Relaxed structures from a DFT study of CH2NH2 adsorbed on Al/Ir-terminated IrAl(110)

They can include metastable forms and reference structures, such as a clean host or a free molecule. Learned potentials proposed many of the starting structures, and made any amorphous part.

A slab (Al32CH4Ir32N), relaxed in rev-vdW-DF2 with the first 32 atoms held:
70
Lattice="10.4141 0 0 -3.4714 9.8185 0 0 0 22.5" pbc="T T F"
Ir 0.868 1.227 6
Al 3.471 1.227 6
Ir 6.075 1.227 6
Al 8.678 1.227 6
Al 0 3.682 6
Ir 2.603 3.682 6
Al 5.207 3.682 6
Ir 7.81 3.682 6
Ir -0.868 6.136 6
Al 1.736 6.136 6
Ir 4.339 6.136 6
Al 6.943 6.136 6
Al -1.736 8.591 6
Ir 0.868 8.591 6
Al 3.471 8.591 6
Ir 6.075 8.591 6
Al 0 0 8.126
Ir 2.603 0 8.126
Al 5.207 0 8.126
Ir 7.81 0 8.126
Ir -0.868 2.455 8.126
Al 1.736 2.455 8.126
Ir 4.339 2.455 8.126
Al 6.943 2.455 8.126
Al -1.736 4.909 8.126
Ir 0.868 4.909 8.126
Al 3.471 4.909 8.126
Ir 6.075 4.909 8.126
Ir -2.603 7.364 8.126
Al 0 7.364 8.126
Ir 2.603 7.364 8.126
Al 5.207 7.364 8.126
Ir 0.9 1.201 10.205
Ir 6.071 1.226 10.205
Ir 2.601 3.685 10.194
Ir 7.815 3.68 10.196
Ir -0.873 6.134 10.196
Ir 4.337 6.14 10.193
Ir 0.85 8.614 10.215
Ir 6.077 8.587 10.198
Al 3.477 1.229 10.315
Al 8.686 1.227 10.265
Al 0.004 3.672 10.273
Al 5.215 3.693 10.258
Al 1.733 6.138 10.262
Al 6.936 6.129 10.267
Al -1.74 8.586 10.299
Al 3.466 8.597 10.279
Ir 7.815 0.017 12.274
Ir 9.546 2.45 12.27
Ir 4.37 2.514 12.264
Ir 0.868 4.913 12.276
Ir 6.069 4.913 12.279
Ir 7.783 7.326 12.278
Ir 2.578 7.366 12.262
Ir 2.566 0.026 12.405
Al -0.016 7.351 12.419
Al 1.736 2.478 12.473
Al 6.957 2.468 12.519
Al 3.47 4.936 12.533
Al 8.67 4.886 12.528
Al 5.178 7.362 12.511
Al 6.933 9.813 12.5
Al 5.241 0.007 12.686
C -0.303 9.586 14.451
N 4.647 0.038 14.621
H -0.507 8.585 14.855
H 4.792 0.993 14.972
H 2.598 0.482 15.06
H 1.626 9.206 15.276

A slab (Al32CH4Ir32N), relaxed in rev-vdW-DF2 with the first 32 atoms held:
70
Lattice="10.4141 0 0 -3.4714 9.8185 0 0 0 22.5" pbc="T T F"
Ir 0.868 1.227 6
Al 3.471 1.227 6
Ir 6.075 1.227 6
Al 8.678 1.227 6
Al 0 3.682 6
Ir 2.603 3.682 6
Al 5.207 3.682 6
Ir 7.81 3.682 6
Ir -0.868 6.136 6
Al 1.736 6.136 6
Ir 4.339 6.136 6
Al 6.943 6.136 6
Al -1.736 8.591 6
Ir 0.868 8.591 6
Al 3.471 8.591 6
Ir 6.075 8.591 6
Al 0 0 8.126
Ir 2.603 0 8.126
Al 5.207 0 8.126
Ir 7.81 0 8.126
Ir -0.868 2.455 8.126
Al 1.736 2.455 8.126
Ir 4.339 2.455 8.126
Al 6.943 2.455 8.126
Al -1.736 4.909 8.126
Ir 0.868 4.909 8.126
Al 3.471 4.909 8.126
Ir 6.075 4.909 8.126
Ir -2.603 7.364 8.126
Al 0 7.364 8.126
Ir 2.603 7.364 8.126
Al 5.207 7.364 8.126
Ir 0.864 1.23 10.198
Ir 6.076 1.225 10.201
Ir 2.568 3.7 10.212
Ir 7.814 3.679 10.198
Ir -0.839 6.109 10.211
Ir 4.314 6.166 10.205
Ir 0.904 8.577 10.205
Ir 6.072 8.591 10.201
Al 3.472 1.228 10.257
Al 8.676 1.223 10.265
Al -0.012 3.665 10.318
Al 5.209 3.68 10.283
Al 1.737 6.138 10.293
Al 6.943 6.137 10.257
Al -1.739 8.593 10.283
Al 3.481 8.605 10.312
Ir 2.62 0.033 12.273
Ir 7.831 0.028 12.3
Ir 4.321 2.424 12.278
Ir 9.511 2.404 12.299
Ir 6.103 4.935 12.273
Ir 7.788 7.336 12.278
Al 3.563 4.862 12.386
Ir 0.904 4.959 12.405
Ir 2.547 7.28 12.443
Al -0.075 7.432 12.385
Al 1.705 2.45 12.488
Al 6.91 2.47 12.537
Al 8.685 4.878 12.488
Al 5.185 7.382 12.514
Al -3.445 9.792 12.538
Al 1.761 9.804 12.512
N 1.285 5.491 14.496
C 2.136 6.745 14.483
H 1.765 4.723 14.975
H 0.403 5.644 14.994
H 3.059 6.54 15.042
H 1.586 7.534 15.012
